Relaxed structures from a DFT study of Ir(acac)3 adsorbed on Ir(111) precovered with 1.2 acac per nm²

They can include metastable forms and reference structures, such as a clean host or a free molecule. Learned potentials proposed many of the starting structures, and made any amorphous part.

A slab (C25H35Ir151O10), relaxed in rev-vdW-DF2 with the first 100 atoms held:
221
Lattice="13.643 0 0 -6.8215 11.8152 0 0 0 35" pbc="T T F"
Ir 1.364 0.788 6
Ir 4.093 0.788 6
Ir 6.821 0.788 6
Ir 9.55 0.788 6
Ir 12.279 0.788 6
Ir 0 3.151 6
Ir 2.729 3.151 6
Ir 5.457 3.151 6
Ir 8.186 3.151 6
Ir 10.914 3.151 6
Ir -1.364 5.514 6
Ir 1.364 5.514 6
Ir 4.093 5.514 6
Ir 6.822 5.514 6
Ir 9.55 5.514 6
Ir -2.729 7.877 6
Ir 0 7.877 6
Ir 2.729 7.877 6
Ir 5.457 7.877 6
Ir 8.186 7.877 6
Ir -4.093 10.24 6
Ir -1.364 10.24 6
Ir 1.364 10.24 6
Ir 4.093 10.24 6
Ir 6.822 10.24 6
Ir 0 0 8.228
Ir 2.729 0 8.228
Ir 5.457 0 8.228
Ir 8.186 0 8.228
Ir 10.914 0 8.228
Ir -1.364 2.363 8.228
Ir 1.364 2.363 8.228
Ir 4.093 2.363 8.228
Ir 6.822 2.363 8.228
Ir 9.55 2.363 8.228
Ir -2.729 4.726 8.228
Ir 0 4.726 8.228
Ir 2.729 4.726 8.228
Ir 5.457 4.726 8.228
Ir 8.186 4.726 8.228
Ir -4.093 7.089 8.228
Ir -1.364 7.089 8.228
Ir 1.364 7.089 8.228
Ir 4.093 7.089 8.228
Ir 6.821 7.089 8.228
Ir -5.457 9.452 8.228
Ir -2.729 9.452 8.228
Ir 0 9.452 8.228
Ir 2.729 9.452 8.228
Ir 5.457 9.452 8.228
Ir 0 1.575 10.456
Ir 2.729 1.575 10.456
Ir 5.457 1.575 10.456
Ir 8.186 1.575 10.456
Ir 10.914 1.575 10.456
Ir -1.364 3.938 10.456
Ir 1.364 3.938 10.456
Ir 4.093 3.938 10.456
Ir 6.822 3.938 10.456
Ir 9.55 3.938 10.456
Ir -2.729 6.301 10.456
Ir 0 6.301 10.456
Ir 2.729 6.301 10.456
Ir 5.457 6.301 10.456
Ir 8.186 6.301 10.456
Ir -4.093 8.665 10.456
Ir -1.364 8.665 10.456
Ir 1.364 8.665 10.456
Ir 4.093 8.665 10.456
Ir 6.821 8.665 10.456
Ir -5.457 11.027 10.456
Ir -2.729 11.027 10.456
Ir 0 11.027 10.456
Ir 2.729 11.027 10.456
Ir 5.457 11.027 10.456
Ir 1.364 0.788 12.684
Ir 4.093 0.788 12.684
Ir 6.821 0.788 12.684
Ir 9.55 0.788 12.684
Ir 12.279 0.788 12.684
Ir 0 3.151 12.684
Ir 2.729 3.151 12.684
Ir 5.457 3.151 12.684
Ir 8.186 3.151 12.684
Ir 10.914 3.151 12.684
Ir -1.364 5.514 12.684
Ir 1.364 5.514 12.684
Ir 4.093 5.514 12.684
Ir 6.822 5.514 12.684
Ir 9.55 5.514 12.684
Ir -2.729 7.877 12.684
Ir 0 7.877 12.684
Ir 2.729 7.877 12.684
Ir 5.457 7.877 12.684
Ir 8.186 7.877 12.684
Ir -4.093 10.24 12.684
Ir -1.364 10.24 12.684
Ir 1.364 10.24 12.684
Ir 4.093 10.24 12.684
Ir 6.822 10.24 12.684
Ir -0.006 0.011 14.925
Ir 2.733 0.006 14.891
Ir 5.461 0.008 14.897
Ir 8.183 0.002 14.882
Ir 10.918 0.009 14.923
Ir 1.362 2.35 14.923
Ir 4.095 2.355 14.909
Ir 6.815 2.359 14.913
Ir 9.559 2.362 14.909
Ir 12.271 2.359 14.916
Ir -2.733 4.737 14.887
Ir -0.002 4.737 14.919
Ir 2.737 4.713 14.909
Ir 5.436 4.701 14.94
Ir 8.182 4.72 14.89
Ir -4.088 7.103 14.91
Ir -1.374 7.097 14.909
Ir 1.337 7.074 14.929
Ir 4.09 7.084 14.882
Ir 6.821 7.082 14.886
Ir -2.728 9.447 14.905
Ir -0.012 9.446 14.908
Ir 2.722 9.446 14.89
Ir -5.442 9.45 14.914
Ir 5.457 9.468 14.909
Ir -1.387 3.944 17.044
Ir -2.73 11.025 17.036
Ir 0.02 1.569 17.122
Ir 8.2 1.576 17.068
Ir 1.363 3.938 17.061
Ir 6.839 3.946 17.084
Ir 9.539 3.945 17.081
Ir 2.739 6.315 17.069
Ir 5.461 6.318 17.072
Ir 8.181 6.277 17.069
Ir 4.081 8.65 17.069
Ir -4.131 8.66 17.134
Ir 1.372 8.669 17.078
Ir 6.807 8.652 17.056
Ir -5.441 11.029 17.064
Ir 0.021 11.025 17.072
Ir 2.69 11.002 17.066
Ir 5.463 10.996 17.128
Ir 2.78 1.588 17.186
Ir 5.506 1.568 17.174
Ir 10.895 1.563 17.191
Ir 4.083 3.964 17.177
Ir -2.723 6.294 17.172
Ir 0.012 6.269 17.15
Ir -1.365 8.693 17.156
O -0.621 6.072 19.091
C -1.882 6.639 19.126
C 4.875 1.394 19.227
O -0.186 1.884 19.195
C 3.48 1.969 19.18
C -1.689 8.187 19.202
O -3.98 8.892 19.242
H 4.827 0.29 19.308
C 11.093 1.418 19.328
O 3.528 3.409 19.252
O 5.2 10.993 19.271
H 7.71 6.804 19.71
C 11.23 0.005 19.788
H 2.351 0.262 19.818
H 10.239 1.882 19.84
C 12.349 2.097 19.752
H -0.777 8.397 19.781
H 6.884 8.394 19.845
C -2.832 8.886 19.773
H 7.032 0.065 19.992
H 7.915 1.599 19.967
H 10.748 4.959 20.02
H 2.139 8.735 20.035
C 2.571 1.276 20.188
C 5.821 1.844 20.242
O 5.719 5.37 20.177
C -2.73 6.024 20.229
C 5.63 6.659 20.229
H 4.54 8.481 20.199
H 1.631 1.814 20.315
H -3.712 6.508 20.295
H 1.084 7.314 20.335
C 4.439 7.404 20.346
C 6.947 7.376 20.26
C 7.084 1.06 20.458
C 3.154 6.926 20.64
C 1.977 7.858 20.678
H 2.577 11.21 20.66
H -0.645 3.845 20.8
O 5.669 2.824 21.033
C -1.256 2.949 20.987
Ir 4.245 4.277 20.985
O 2.859 5.709 20.96
H -1.866 10.314 21.034
C 3.618 11.38 20.987
C -2.689 9.581 21.095
H 3.076 1.189 21.165
H -2.206 6.124 21.2
H 11.385 3.231 21.331
H 7.265 7.446 21.317
H -3.618 10.091 21.376
H 4.015 10.44 21.389
H 7.299 0.995 21.535
H 1.802 8.194 21.716
H 10.416 0.343 21.764
H -0.76 2.367 21.784
H -2.405 8.851 21.871
O 2.81 3.292 22.023
O 5.024 5.139 22.637
H 1.343 1.725 23.332
C 2.654 3.425 23.288
H 0.546 3.286 23.625
C 1.453 2.696 23.836
C 4.561 4.963 23.821
C 3.46 4.168 24.165
H 5.317 6.786 24.649
H 1.523 2.546 24.92
H 6.369 5.383 24.889
C 5.319 5.712 24.885
H 3.188 4.138 25.219
H 4.889 5.559 25.882

A slab (C25H35Ir151O10), relaxed in rev-vdW-DF2 with the first 100 atoms held:
221
Lattice="13.643 0 0 -6.8215 11.8152 0 0 0 35" pbc="T T F"
Ir 1.364 0.788 6
Ir 4.093 0.788 6
Ir 6.821 0.788 6
Ir 9.55 0.788 6
Ir 12.279 0.788 6
Ir 0 3.151 6
Ir 2.729 3.151 6
Ir 5.457 3.151 6
Ir 8.186 3.151 6
Ir 10.914 3.151 6
Ir -1.364 5.514 6
Ir 1.364 5.514 6
Ir 4.093 5.514 6
Ir 6.822 5.514 6
Ir 9.55 5.514 6
Ir -2.729 7.877 6
Ir 0 7.877 6
Ir 2.729 7.877 6
Ir 5.457 7.877 6
Ir 8.186 7.877 6
Ir -4.093 10.24 6
Ir -1.364 10.24 6
Ir 1.364 10.24 6
Ir 4.093 10.24 6
Ir 6.822 10.24 6
Ir 0 0 8.228
Ir 2.729 0 8.228
Ir 5.457 0 8.228
Ir 8.186 0 8.228
Ir 10.914 0 8.228
Ir -1.364 2.363 8.228
Ir 1.364 2.363 8.228
Ir 4.093 2.363 8.228
Ir 6.822 2.363 8.228
Ir 9.55 2.363 8.228
Ir -2.729 4.726 8.228
Ir 0 4.726 8.228
Ir 2.729 4.726 8.228
Ir 5.457 4.726 8.228
Ir 8.186 4.726 8.228
Ir -4.093 7.089 8.228
Ir -1.364 7.089 8.228
Ir 1.364 7.089 8.228
Ir 4.093 7.089 8.228
Ir 6.821 7.089 8.228
Ir -5.457 9.452 8.228
Ir -2.729 9.452 8.228
Ir 0 9.452 8.228
Ir 2.729 9.452 8.228
Ir 5.457 9.452 8.228
Ir 0 1.575 10.456
Ir 2.729 1.575 10.456
Ir 5.457 1.575 10.456
Ir 8.186 1.575 10.456
Ir 10.914 1.575 10.456
Ir -1.364 3.938 10.456
Ir 1.364 3.938 10.456
Ir 4.093 3.938 10.456
Ir 6.822 3.938 10.456
Ir 9.55 3.938 10.456
Ir -2.729 6.301 10.456
Ir 0 6.301 10.456
Ir 2.729 6.301 10.456
Ir 5.457 6.301 10.456
Ir 8.186 6.301 10.456
Ir -4.093 8.665 10.456
Ir -1.364 8.665 10.456
Ir 1.364 8.665 10.456
Ir 4.093 8.665 10.456
Ir 6.821 8.665 10.456
Ir -5.457 11.027 10.456
Ir -2.729 11.027 10.456
Ir 0 11.027 10.456
Ir 2.729 11.027 10.456
Ir 5.457 11.027 10.456
Ir 1.364 0.788 12.684
Ir 4.093 0.788 12.684
Ir 6.821 0.788 12.684
Ir 9.55 0.788 12.684
Ir 12.279 0.788 12.684
Ir 0 3.151 12.684
Ir 2.729 3.151 12.684
Ir 5.457 3.151 12.684
Ir 8.186 3.151 12.684
Ir 10.914 3.151 12.684
Ir -1.364 5.514 12.684
Ir 1.364 5.514 12.684
Ir 4.093 5.514 12.684
Ir 6.822 5.514 12.684
Ir 9.55 5.514 12.684
Ir -2.729 7.877 12.684
Ir 0 7.877 12.684
Ir 2.729 7.877 12.684
Ir 5.457 7.877 12.684
Ir 8.186 7.877 12.684
Ir -4.093 10.24 12.684
Ir -1.364 10.24 12.684
Ir 1.364 10.24 12.684
Ir 4.093 10.24 12.684
Ir 6.822 10.24 12.684
Ir 5.449 0.006 14.923
Ir 8.19 -0.001 14.877
Ir 10.927 0.017 14.893
Ir -1.358 2.368 14.913
Ir 4.101 2.358 14.908
Ir 6.818 2.357 14.911
Ir 9.565 2.374 14.909
Ir -0.016 4.72 14.91
Ir 2.72 4.721 14.895
Ir 5.453 4.708 14.934
Ir 10.906 4.715 14.909
Ir -1.37 7.096 14.876
Ir 1.35 7.091 14.882
Ir 4.096 7.083 14.9
Ir 6.819 7.077 14.882
Ir 9.552 7.078 14.888
Ir -2.733 9.449 14.905
Ir -0.02 9.444 14.901
Ir -5.447 9.457 14.902
Ir 2.72 9.457 14.886
Ir 5.458 9.458 14.884
Ir 0.041 0.01 14.955
Ir 2.752 0.004 14.966
Ir 1.369 2.345 14.95
Ir 8.166 4.7 14.96
Ir 8.244 1.537 17.047
Ir -2.718 6.304 17.045
Ir 6.802 8.66 17.04
Ir 0.054 11.022 17.048
Ir 0.022 1.543 17.129
Ir 9.526 3.927 17.129
Ir 1.327 3.986 17.057
Ir 4.043 4.026 17.08
Ir -0.008 6.34 17.078
Ir 2.691 6.341 17.059
Ir 5.453 6.338 17.106
Ir 8.174 6.314 17.063
Ir -4.116 8.61 17.11
Ir 1.358 8.67 17.083
Ir 4.061 8.668 17.066
Ir -2.662 11.039 17.099
Ir 2.748 11.014 17.078
Ir 5.446 10.989 17.054
Ir 10.947 1.557 17.186
Ir 2.776 1.679 17.205
Ir -1.373 3.973 17.174
Ir 6.798 3.965 17.162
Ir -1.396 8.648 17.217
Ir -5.444 10.992 17.151
Ir 5.536 1.548 17.252
O -0.541 1.371 19.066
C 11.82 1.877 19.134
O 3.655 3.762 19.125
C -2.233 9.236 19.138
O -2.254 10.618 19.07
C 3.416 2.339 19.181
C -1.691 3.438 19.214
O 9.645 4.098 19.232
C -3.715 8.766 19.154
C 4.703 1.614 19.266
C 6.053 2.131 19.269
O 6.368 3.506 19.295
H 6.666 8.406 19.335
O -5.231 10.682 19.259
H 8.107 1.511 19.534
O 5.408 6.24 19.532
H 4.618 0.607 19.678
H -3.809 7.8 19.678
H -0.79 3.671 19.805
C 10.777 4.081 19.791
C -4.563 9.794 19.837
H 1.412 2.552 19.925
H 6.902 0.261 19.966
C 7.116 1.34 19.993
H 5.398 9.465 20.048
H 10.989 0.129 20.083
C 4.971 7.331 20.123
C 5.908 8.497 20.137
H -0.319 9.108 20.127
H 2.106 0.949 20.192
C 2.336 2.023 20.194
C 11.067 1.209 20.275
H -1.315 7.635 20.27
C -1.344 8.734 20.265
H 10.054 1.618 20.391
Ir 5.001 4.494 20.491
C 3.762 7.431 20.813
H 7.175 1.691 21.04
H 0.915 6.325 21.041
H 3.406 8.445 20.999
C 10.866 4.717 21.147
H -2.024 5.522 21.116
H 6.443 8.461 21.104
H 11.629 1.36 21.217
H 2.653 2.335 21.2
H -1.722 9.09 21.244
C -4.595 9.818 21.339
H 9.893 5.128 21.442
C 3.005 6.388 21.369
O 3.438 5.188 21.548
O 4.78 2.842 21.634
H -4.672 8.8 21.748
H -3.64 10.244 21.693
H -5.418 10.447 21.701
O 6.338 5.331 21.756
C 1.604 6.633 21.848
H 11.214 3.983 21.892
H 1.421 7.694 22.056
H 5.338 0.523 22.726
C 5.401 2.661 22.744
H 1.386 6.023 22.735
C 6.728 4.786 22.849
H 8.361 6.171 22.98
C 6.323 3.534 23.338
C 5.066 1.349 23.403
H 3.98 1.288 23.569
C 7.678 5.635 23.654
H 7.105 6.391 24.214
H 6.759 3.214 24.284
H 5.589 1.219 24.358
H 8.256 5.039 24.37

A slab (C25H35Ir151O10), relaxed in rev-vdW-DF2 with the first 100 atoms held:
221
Lattice="13.643 0 0 -6.8215 11.8152 0 0 0 35" pbc="T T F"
Ir 1.364 0.788 6
Ir 4.093 0.788 6
Ir 6.821 0.788 6
Ir 9.55 0.788 6
Ir 12.279 0.788 6
Ir 0 3.151 6
Ir 2.729 3.151 6
Ir 5.457 3.151 6
Ir 8.186 3.151 6
Ir 10.914 3.151 6
Ir -1.364 5.514 6
Ir 1.364 5.514 6
Ir 4.093 5.514 6
Ir 6.822 5.514 6
Ir 9.55 5.514 6
Ir -2.729 7.877 6
Ir 0 7.877 6
Ir 2.729 7.877 6
Ir 5.457 7.877 6
Ir 8.186 7.877 6
Ir -4.093 10.24 6
Ir -1.364 10.24 6
Ir 1.364 10.24 6
Ir 4.093 10.24 6
Ir 6.822 10.24 6
Ir 0 0 8.228
Ir 2.729 0 8.228
Ir 5.457 0 8.228
Ir 8.186 0 8.228
Ir 10.914 0 8.228
Ir -1.364 2.363 8.228
Ir 1.364 2.363 8.228
Ir 4.093 2.363 8.228
Ir 6.822 2.363 8.228
Ir 9.55 2.363 8.228
Ir -2.729 4.726 8.228
Ir 0 4.726 8.228
Ir 2.729 4.726 8.228
Ir 5.457 4.726 8.228
Ir 8.186 4.726 8.228
Ir -4.093 7.089 8.228
Ir -1.364 7.089 8.228
Ir 1.364 7.089 8.228
Ir 4.093 7.089 8.228
Ir 6.821 7.089 8.228
Ir -5.457 9.452 8.228
Ir -2.729 9.452 8.228
Ir 0 9.452 8.228
Ir 2.729 9.452 8.228
Ir 5.457 9.452 8.228
Ir 0 1.575 10.456
Ir 2.729 1.575 10.456
Ir 5.457 1.575 10.456
Ir 8.186 1.575 10.456
Ir 10.914 1.575 10.456
Ir -1.364 3.938 10.456
Ir 1.364 3.938 10.456
Ir 4.093 3.938 10.456
Ir 6.822 3.938 10.456
Ir 9.55 3.938 10.456
Ir -2.729 6.301 10.456
Ir 0 6.301 10.456
Ir 2.729 6.301 10.456
Ir 5.457 6.301 10.456
Ir 8.186 6.301 10.456
Ir -4.093 8.665 10.456
Ir -1.364 8.665 10.456
Ir 1.364 8.665 10.456
Ir 4.093 8.665 10.456
Ir 6.821 8.665 10.456
Ir -5.457 11.027 10.456
Ir -2.729 11.027 10.456
Ir 0 11.027 10.456
Ir 2.729 11.027 10.456
Ir 5.457 11.027 10.456
Ir 1.364 0.788 12.684
Ir 4.093 0.788 12.684
Ir 6.821 0.788 12.684
Ir 9.55 0.788 12.684
Ir 12.279 0.788 12.684
Ir 0 3.151 12.684
Ir 2.729 3.151 12.684
Ir 5.457 3.151 12.684
Ir 8.186 3.151 12.684
Ir 10.914 3.151 12.684
Ir -1.364 5.514 12.684
Ir 1.364 5.514 12.684
Ir 4.093 5.514 12.684
Ir 6.822 5.514 12.684
Ir 9.55 5.514 12.684
Ir -2.729 7.877 12.684
Ir 0 7.877 12.684
Ir 2.729 7.877 12.684
Ir 5.457 7.877 12.684
Ir 8.186 7.877 12.684
Ir -4.093 10.24 12.684
Ir -1.364 10.24 12.684
Ir 1.364 10.24 12.684
Ir 4.093 10.24 12.684
Ir 6.822 10.24 12.684
Ir 2.735 0.006 14.881
Ir 5.458 0.008 14.91
Ir 8.186 0.003 14.88
Ir 10.922 0.006 14.921
Ir 1.378 2.36 14.892
Ir 4.098 2.358 14.904
Ir 6.806 2.355 14.916
Ir 9.556 2.356 14.896
Ir 12.275 2.365 14.914
Ir -2.721 4.729 14.936
Ir -0.009 4.718 14.917
Ir 2.74 4.723 14.91
Ir 5.438 4.706 14.934
Ir 8.181 4.723 14.889
Ir -4.091 7.097 14.919
Ir -1.381 7.09 14.936
Ir 1.359 7.088 14.888
Ir 4.094 7.09 14.888
Ir 6.818 7.092 14.882
Ir -2.736 9.445 14.926
Ir -0.019 9.443 14.918
Ir -5.447 9.452 14.903
Ir 2.729 9.457 14.883
Ir 5.462 9.474 14.919
Ir -6.82 11.814 14.9
Ir -2.739 11.038 17.047
Ir 0.055 1.58 17.051
Ir 8.198 1.572 17.063
Ir -1.341 3.916 17.148
Ir 6.831 3.947 17.083
Ir 9.504 3.931 17.056
Ir 1.356 3.955 17.061
Ir -2.72 6.282 17.122
Ir 0.033 6.304 17.076
Ir 2.721 6.329 17.079
Ir 5.463 6.321 17.079
Ir 8.141 6.282 17.068
Ir -1.338 8.666 17.141
Ir 1.381 8.665 17.079
Ir 4.08 8.661 17.06
Ir 6.821 8.662 17.065
Ir -5.44 11.04 17.064
Ir 0.02 11.031 17.066
Ir 2.701 11.008 17.072
Ir 5.452 11.024 17.134
Ir 2.77 1.609 17.158
Ir 5.492 1.559 17.218
Ir 10.918 1.575 17.163
Ir 4.086 3.982 17.152
Ir -4.113 8.673 17.188
C 3.37 2.066 19.159
O 3.502 3.491 19.213
C 4.733 1.431 19.296
C 11.121 1.557 19.272
O -1.604 3.789 19.309
O -3.075 6.301 19.258
C -3.892 8.572 19.339
O -1.487 8.863 19.277
O 5.591 11.329 19.266
H 4.674 0.351 19.487
H 10.161 1.117 19.625
C -4.009 7.109 19.565
H 5.783 8.321 19.6
H 1.306 2.075 19.732
H 6.941 0.093 19.846
C 12.132 0.597 19.825
C 11.244 2.95 19.799
H -4.724 9.099 19.825
C -2.594 9.085 19.825
H 2.084 0.484 19.877
C 5.904 2.01 19.934
H 7.996 1.527 19.96
C 2.23 1.564 20.041
H 4.264 9.172 20.006
H 8.205 5.578 20.105
O 4.923 5.981 20.067
C 7.042 1.091 20.295
O 6.074 3.223 20.338
H 0.116 5.487 20.317
C 4.194 7.026 20.288
H 7.613 7.248 20.347
C 4.921 8.337 20.284
C 8.492 6.596 20.403
H 2.3 7.975 20.446
H 9.346 3.498 20.543
C 2.817 7.022 20.568
C 10.374 3.391 20.937
Ir 4.387 4.225 20.91
H -3.258 10.715 21.045
H 2.414 1.759 21.105
C 2.059 5.951 21.055
H 0.222 7.097 21.06
C -2.587 9.843 21.123
C 12.72 0.838 21.186
H -0.474 1.842 21.24
C 0.565 6.058 21.15
H 10.702 4.366 21.315
H 5.293 8.514 21.311
H 13.479 0.08 21.412
H 7.073 1.017 21.398
H -1.571 10.177 21.367
O 2.555 4.835 21.477
H 8.833 6.567 21.458
H 10.332 2.639 21.74
H 11.922 0.795 21.947
H -2.98 9.21 21.937
O 4.077 2.527 21.984
H 0.207 5.614 22.091
O 5.322 5.122 22.463
H 4.798 0.216 23.142
C 4.527 2.341 23.175
H 3.167 0.736 23.594
C 5.587 4.567 23.586
C 4.235 0.966 23.719
C 5.239 3.258 23.956
H 7.277 5.787 24.077
C 6.339 5.452 24.546
H 4.507 0.874 24.777
H 5.745 6.352 24.761
H 5.539 2.929 24.95
H 6.569 4.939 25.487

A slab (C25H35Ir151O10), relaxed in rev-vdW-DF2 with the first 100 atoms held:
221
Lattice="13.643 0 0 -6.8215 11.8152 0 0 0 35" pbc="T T F"
Ir 1.364 0.788 6
Ir 4.093 0.788 6
Ir 6.821 0.788 6
Ir 9.55 0.788 6
Ir 12.279 0.788 6
Ir 0 3.151 6
Ir 2.729 3.151 6
Ir 5.457 3.151 6
Ir 8.186 3.151 6
Ir 10.914 3.151 6
Ir -1.364 5.514 6
Ir 1.364 5.514 6
Ir 4.093 5.514 6
Ir 6.822 5.514 6
Ir 9.55 5.514 6
Ir -2.729 7.877 6
Ir 0 7.877 6
Ir 2.729 7.877 6
Ir 5.457 7.877 6
Ir 8.186 7.877 6
Ir -4.093 10.24 6
Ir -1.364 10.24 6
Ir 1.364 10.24 6
Ir 4.093 10.24 6
Ir 6.822 10.24 6
Ir 0 0 8.228
Ir 2.729 0 8.228
Ir 5.457 0 8.228
Ir 8.186 0 8.228
Ir 10.914 0 8.228
Ir -1.364 2.363 8.228
Ir 1.364 2.363 8.228
Ir 4.093 2.363 8.228
Ir 6.822 2.363 8.228
Ir 9.55 2.363 8.228
Ir -2.729 4.726 8.228
Ir 0 4.726 8.228
Ir 2.729 4.726 8.228
Ir 5.457 4.726 8.228
Ir 8.186 4.726 8.228
Ir -4.093 7.089 8.228
Ir -1.364 7.089 8.228
Ir 1.364 7.089 8.228
Ir 4.093 7.089 8.228
Ir 6.821 7.089 8.228
Ir -5.457 9.452 8.228
Ir -2.729 9.452 8.228
Ir 0 9.452 8.228
Ir 2.729 9.452 8.228
Ir 5.457 9.452 8.228
Ir 0 1.575 10.456
Ir 2.729 1.575 10.456
Ir 5.457 1.575 10.456
Ir 8.186 1.575 10.456
Ir 10.914 1.575 10.456
Ir -1.364 3.938 10.456
Ir 1.364 3.938 10.456
Ir 4.093 3.938 10.456
Ir 6.822 3.938 10.456
Ir 9.55 3.938 10.456
Ir -2.729 6.301 10.456
Ir 0 6.301 10.456
Ir 2.729 6.301 10.456
Ir 5.457 6.301 10.456
Ir 8.186 6.301 10.456
Ir -4.093 8.665 10.456
Ir -1.364 8.665 10.456
Ir 1.364 8.665 10.456
Ir 4.093 8.665 10.456
Ir 6.821 8.665 10.456
Ir -5.457 11.027 10.456
Ir -2.729 11.027 10.456
Ir 0 11.027 10.456
Ir 2.729 11.027 10.456
Ir 5.457 11.027 10.456
Ir 1.364 0.788 12.684
Ir 4.093 0.788 12.684
Ir 6.821 0.788 12.684
Ir 9.55 0.788 12.684
Ir 12.279 0.788 12.684
Ir 0 3.151 12.684
Ir 2.729 3.151 12.684
Ir 5.457 3.151 12.684
Ir 8.186 3.151 12.684
Ir 10.914 3.151 12.684
Ir -1.364 5.514 12.684
Ir 1.364 5.514 12.684
Ir 4.093 5.514 12.684
Ir 6.822 5.514 12.684
Ir 9.55 5.514 12.684
Ir -2.729 7.877 12.684
Ir 0 7.877 12.684
Ir 2.729 7.877 12.684
Ir 5.457 7.877 12.684
Ir 8.186 7.877 12.684
Ir -4.093 10.24 12.684
Ir -1.364 10.24 12.684
Ir 1.364 10.24 12.684
Ir 4.093 10.24 12.684
Ir 6.822 10.24 12.684
Ir 5.46 0 14.892
Ir 8.191 0.004 14.915
Ir 10.9 0.005 14.918
Ir 13.64 -0.001 14.894
Ir 1.362 2.359 14.897
Ir 4.098 2.36 14.898
Ir 6.835 2.359 14.914
Ir 9.544 2.362 14.915
Ir 12.263 2.358 14.905
Ir -0.004 4.721 14.885
Ir 2.734 4.724 14.892
Ir 5.47 4.72 14.893
Ir 10.901 4.723 14.934
Ir -4.081 7.089 14.915
Ir -1.367 7.094 14.911
Ir 1.365 7.092 14.886
Ir 4.097 7.091 14.886
Ir 6.844 7.078 14.915
Ir -5.443 9.444 14.9
Ir -2.721 9.44 14.923
Ir -0.012 9.446 14.933
Ir 2.725 9.472 14.915
Ir 5.459 9.456 14.9
Ir -4.091 11.811 14.895
Ir 8.205 4.733 14.963
Ir 0.013 1.571 17.084
Ir 2.725 1.577 17.086
Ir 5.438 1.574 17.088
Ir -1.308 3.947 17.063
Ir 1.38 3.936 17.076
Ir 4.093 3.936 17.081
Ir 6.786 3.927 17.079
Ir 9.576 3.961 17.125
Ir -2.692 6.309 17.135
Ir 0.04 6.28 17.061
Ir 2.732 6.307 17.08
Ir 5.423 6.292 17.073
Ir 8.126 6.321 17.135
Ir 1.378 8.639 17.07
Ir 4.096 8.646 17.07
Ir 6.787 8.697 17.066
Ir -5.462 11.037 17.08
Ir -2.745 11.047 17.084
Ir -0.027 11.042 17.072
Ir 2.739 11.005 17.133
Ir 5.473 11.047 17.077
Ir 8.161 1.556 17.175
Ir 10.925 1.605 17.185
Ir -4.115 8.665 17.173
Ir -1.352 8.697 17.153
C 10.217 2.216 19.136
O 10.011 3.577 19.063
O 8.265 6.932 19.059
C -4.251 7.729 19.126
C 8.805 1.541 19.202
C -3.027 6.783 19.183
O -1.243 8.386 19.248
O 2.556 11.028 19.224
H -3.311 5.854 19.701
C -1.796 7.344 19.723
C 8.886 0.214 19.816
H 8.152 2.204 19.792
H 4.559 9.8 20.019
H 12.153 2.409 20.057
H 1.698 4.996 20.096
H -5.29 9.355 20.091
C 11.205 1.883 20.242
H 4.29 6.772 20.202
C -4.379 8.758 20.237
H 11.412 0.804 20.296
H 3.413 4.589 20.259
H -3.516 9.437 20.253
H 5.799 8.586 20.384
H -0.949 5.634 20.624
C 2.523 4.897 20.825
C 5.026 9.222 20.836
C -1.152 6.685 20.896
C 3.699 7.105 21.057
C 8.433 0.014 21.222
H 7.333 0.105 21.238
H 10.8 2.224 21.213
H -0.228 7.188 21.194
H -4.453 8.235 21.21
H -1.201 10.029 21.331
H 2.243 4.117 21.546
C 2.734 6.206 21.531
C 3.979 8.398 21.531
H 5.481 9.929 21.543
H 1.909 10.843 21.597
H -1.851 6.652 21.749
H 8.823 0.811 21.873
C -1.392 10.132 22.41
O 1.952 6.393 22.542
O 3.402 8.99 22.523
H -1.773 11.138 22.627
H -2.176 9.403 22.671
O 0.491 8.781 22.757
C -0.142 9.816 23.186
Ir 2.093 8.022 23.71
C 0.238 10.626 24.268
H -0.41 11.475 24.483
O 3.719 7.217 24.564
O 0.748 7.14 24.92
O 2.247 9.546 25.019
C 1.369 10.483 25.088
H 5.441 5.309 25.192
C 3.622 6.381 25.535
C 1.115 6.323 25.842
H 9.409 0.208 25.938
H -0.707 5.207 25.951
C 4.948 5.852 26.013
C 2.434 5.949 26.149
C 1.646 11.5 26.164
H 7.662 0.422 26.252
H 5.604 6.693 26.282
C -0.03 5.744 26.631
H 4.841 5.183 26.874
H 2.55 5.236 26.964
H -0.61 6.558 27.09
H 1.784 10.99 27.128
H 0.312 5.058 27.414
